Relaxed surfaces of CaTi3O7 (Pnma)

Miller indices refer to the conventional cell with roughly a = 10.9 Å, b = 10.6 Å, c = 5.4 Å. A slab's termination, or an adsorbate's site, needn't be the most stable one. Unless it was free, the lattice is the bulk crystal's, which may come from another functional.

A (100) slab (4 Ca, 28 O and 12 Ti atoms), relaxed in r2SCAN:
44
Lattice="5.3752 0 0 0 10.5528 0 0 0 26.9129" pbc="T T F"
Ca 4.408 7.915 7.933
O 3.824 5.944 8.605
O 3.824 9.886 8.605
O 1.06 7.915 8.793
Ti 3.805 5.48 10.251
Ti 3.805 10.35 10.251
Ti 1.124 7.915 10.504
O 2.538 1.229 10.63
O 2.538 4.048 10.63
O 5.041 1.232 10.709
O 5.041 4.045 10.709
O 2.406 6.556 11.099
O 5.209 6.57 11.087
O 2.406 9.273 11.099
O 5.209 9.259 11.087
Ti 3.773 2.638 11.276
Ti 1.123 0.273 11.506
Ti 1.123 5.004 11.506
Ca 3.705 7.915 12.694
O 3.676 2.638 12.949
O 1.22 0.739 13.101
O 1.22 4.538 13.101
O 4.155 6.015 13.812
O 4.155 9.814 13.812
O 1.7 7.915 13.963
Ca 1.671 2.638 14.219
Ti 4.253 5.549 15.407
Ti 4.253 10.28 15.407
Ti 1.602 7.915 15.637
O 0.166 1.294 15.826
O 2.969 1.28 15.814
O 0.166 3.983 15.826
O 2.969 3.997 15.814
O 0.334 6.508 16.204
O 0.334 9.321 16.204
O 2.837 6.505 16.283
O 2.837 9.324 16.283
Ti 4.251 2.638 16.409
Ti 1.57 0.203 16.662
Ti 1.57 5.073 16.662
O 4.316 2.638 18.119
O 1.551 0.667 18.308
O 1.551 4.609 18.308
Ca 0.967 2.638 18.98
